Relaxed crystal structures

MnPd3N (Pm-3m), relaxed in PBE:
{"group": "Pm-3m", "cell": {"a": 4.142}, "sites": [["Pd", "3c", 0, 0.5, 0.5], ["Mn", "1a", 0, 0, 0], ["N", "1b", 0.5, 0.5, 0.5]]}

FeRh3N (P4/mmm), relaxed in PBE:
{"group": "P4/mmm", "cell": {"a": 4.021, "c": 3.87}, "sites": [["Rh", "1a", 0, 0, 0], ["Fe", "1c", 0.5, 0.5, 0], ["Rh", "2e", 0, 0.5, 0.5], ["N", "1d", 0.5, 0.5, 0.5]]}
